Relaxed structures: InSb2O4Br

One point defect at a time was put into InSb2O4Br: In vacancy; H interstitial. The perfect cell has 32 atoms. Its lattice was held, and the atoms relaxed.

InSb2O4Br (P4/mmm), relaxed in r2SCAN+D3(BJ):
{"group": "P4/mmm", "cell": {"a": 3.725, "c": 8.977}, "sites": [["Br", "1b", 0, 0, 0.5], ["In", "1a", 0, 0, 0], ["O", "4i", 0, 0.5, 0.1485], ["Sb", "2h", 0.5, 0.5, 0.2671]]}

A neutral In vacancy in InSb2O4Br (P4/mmm), 32-atom cell, relaxed in r2SCAN:
{"group": "I4/mmm", "cell": {"a": 7.471, "c": 18.153}, "sites": [["Br", "4d", 0, 0.5, 0.25], ["Br", "4e", 0, 0, 0.2442], ["In", "2b", 0, 0, 0.5], ["In", "4c", 0, 0.5, 0], ["O", "16n", 0, 0.246, 0.4268], ["O", "16n", 0, 0.2657, 0.0785], ["Sb", "16m", 0.2452, 0.2452, 0.1283]]}

A neutral In vacancy in InSb2O4Br (P4/mmm), 32-atom cell, relaxed in PBEsol:
{"group": "I4/mmm", "cell": {"a": 7.47, "c": 17.782}, "sites": [["Br", "4d", 0, 0.5, 0.25], ["Br", "4e", 0, 0, 0.246], ["In", "2b", 0, 0, 0.5], ["In", "4c", 0, 0.5, 0], ["O", "16n", 0, 0.2459, 0.4253], ["O", "16n", 0, 0.2653, 0.0795], ["Sb", "16m", 0.2452, 0.2452, 0.1311]]}

A neutral In vacancy in InSb2O4Br (P4/mmm), 32-atom cell, relaxed in r2SCAN+D3(BJ):
{"group": "I4/mmm", "cell": {"a": 7.45, "c": 17.954}, "sites": [["Br", "4d", 0, 0.5, 0.25], ["Br", "4e", 0, 0, 0.2454], ["In", "2b", 0, 0, 0.5], ["In", "4c", 0, 0.5, 0], ["O", "16n", 0, 0.2461, 0.4261], ["O", "16n", 0, 0.265, 0.0788], ["Sb", "16m", 0.2451, 0.2451, 0.1294]]}

A neutral H interstitial in InSb2O4Br (P4/mmm), 32-atom cell, relaxed in r2SCAN:
33
Lattice="7.471 0 0 0 -7.471 0 -3.7355 -3.7355 -9.0766" pbc="T T T"
In 0 -7.458 -8.988
In 3.736 -11.044 -8.949
In 3.736 -7.453 -8.909
In 0 -3.684 -8.932
O 3.736 -5.496 -7.877
O -1.916 -7.433 -7.693
O 1.916 -7.433 -7.693
O 0 -5.61 -7.714
O -1.807 -3.655 -7.677
O 1.807 -3.655 -7.677
O 3.736 -9.327 -7.604
O 0 -9.223 -7.642
Sb -1.871 -5.553 -6.657
Sb 1.871 -5.553 -6.657
Sb -1.849 -9.28 -6.561
Sb 1.849 -9.28 -6.561
Br 0 -7.396 -4.605
Br 0 -3.756 -4.569
Br 3.736 -3.736 -4.583
Br 3.736 -7.374 -4.542
Sb 2.019 -1.764 -2.449
Sb 5.452 -1.764 -2.449
Sb 1.884 -5.556 -2.304
Sb 5.587 -5.556 -2.304
H 0 -3.13 -2.265
O 0 -2.349 -1.674
O 2.13 -3.653 -1.366
O 5.341 -3.653 -1.366
O 1.59 -7.556 -1.323
O 5.881 -7.556 -1.323
O 3.736 -5.799 -1.263
O 3.736 -1.55 -1.334
O 0 -5.36 -1.233

A neutral H interstitial in InSb2O4Br (P4/mmm), 32-atom cell, relaxed in PBEsol:
33
Lattice="7.4695 0 0 0 -7.4695 0 -3.7348 -3.7348 -8.8908" pbc="T T T"
In 3.735 -11.04 -8.765
In 0 -7.457 -8.812
In 0 -3.682 -8.754
In 3.735 -7.453 -8.727
O 3.735 -5.492 -7.688
O 0 -9.218 -7.457
O -1.918 -7.434 -7.508
O 1.918 -7.434 -7.508
O 0 -5.611 -7.536
O -1.806 -3.65 -7.495
O 1.806 -3.65 -7.495
O 3.735 -9.326 -7.419
Sb -1.871 -5.552 -6.468
Sb 1.871 -5.552 -6.468
Sb -1.848 -9.278 -6.369
Sb 1.848 -9.278 -6.369
Br 0 -7.389 -4.482
Br 0 -3.765 -4.471
Br 3.735 -3.747 -4.469
Br 3.735 -7.361 -4.442
Sb 2.015 -1.767 -2.456
Sb 5.454 -1.767 -2.456
Sb 1.881 -5.562 -2.321
Sb 5.589 -5.562 -2.321
H 0 -3.135 -2.255
O 0 -2.332 -1.664
O 2.113 -3.659 -1.362
O 5.357 -3.659 -1.362
O 1.603 -7.537 -1.322
O 5.867 -7.537 -1.322
O 3.735 -5.788 -1.264
O 3.735 -1.568 -1.326
O 0 -5.363 -1.238

A neutral H interstitial in InSb2O4Br (P4/mmm), 32-atom cell, relaxed in r2SCAN+D3(BJ):
33
Lattice="7.4497 0 0 0 -7.4497 0 -3.7249 -3.7249 -8.9772" pbc="T T T"
In 3.725 -11.013 -8.851
In 0 -7.439 -8.892
In 3.725 -7.433 -8.814
In 0 -3.675 -8.839
O 3.725 -5.482 -7.78
O -1.907 -7.412 -7.598
O 1.907 -7.412 -7.598
O 0 -5.592 -7.62
O -1.806 -3.644 -7.583
O 1.806 -3.644 -7.583
O 3.725 -9.297 -7.509
O 0 -9.201 -7.548
Sb -1.866 -5.536 -6.564
Sb 1.866 -5.536 -6.564
Sb -1.844 -9.253 -6.469
Sb 1.844 -9.253 -6.469
Br 0 -7.375 -4.537
Br 3.725 -7.35 -4.494
Br 0 -3.74 -4.519
Br 3.725 -3.728 -4.522
Sb 2.011 -1.761 -2.444
Sb 5.438 -1.761 -2.444
Sb 1.877 -5.543 -2.304
Sb 5.573 -5.543 -2.304
H 0 -3.113 -2.253
O 0 -2.33 -1.663
O 2.113 -3.644 -1.36
O 5.336 -3.644 -1.36
O 1.595 -7.533 -1.316
O 5.855 -7.533 -1.316
O 3.725 -5.777 -1.262
O 3.725 -1.559 -1.328
O 0 -5.352 -1.232
